Relaxed crystal structures

MoO3 (Pnma), relaxed in r2SCAN+U:
{"group": "Pbnm", "cell": {"a": 3.912, "b": 14.406, "c": 3.681}, "sites": [["Mo", "4c", 0.0757, 0.1013, 0.25], ["O", "4c", 0.5002, 0.4363, 0.25], ["O", "4c", 0.5185, 0.0862, 0.25], ["O", "4c", 0.0319, 0.2165, 0.25]]}

MoO3 (Ama2), relaxed in r2SCAN+U:
{"group": "Ama2", "cell": {"a": 6.709, "b": 9.591, "c": 3.952}, "sites": [["Mo", "4b", 0.25, 0.0812, 0.5], ["O", "4a", 0, 0, 0.42], ["O", "4b", 0.25, 0.0657, 0.9367], ["O", "4b", 0.25, 0.2553, 0.4409]]}
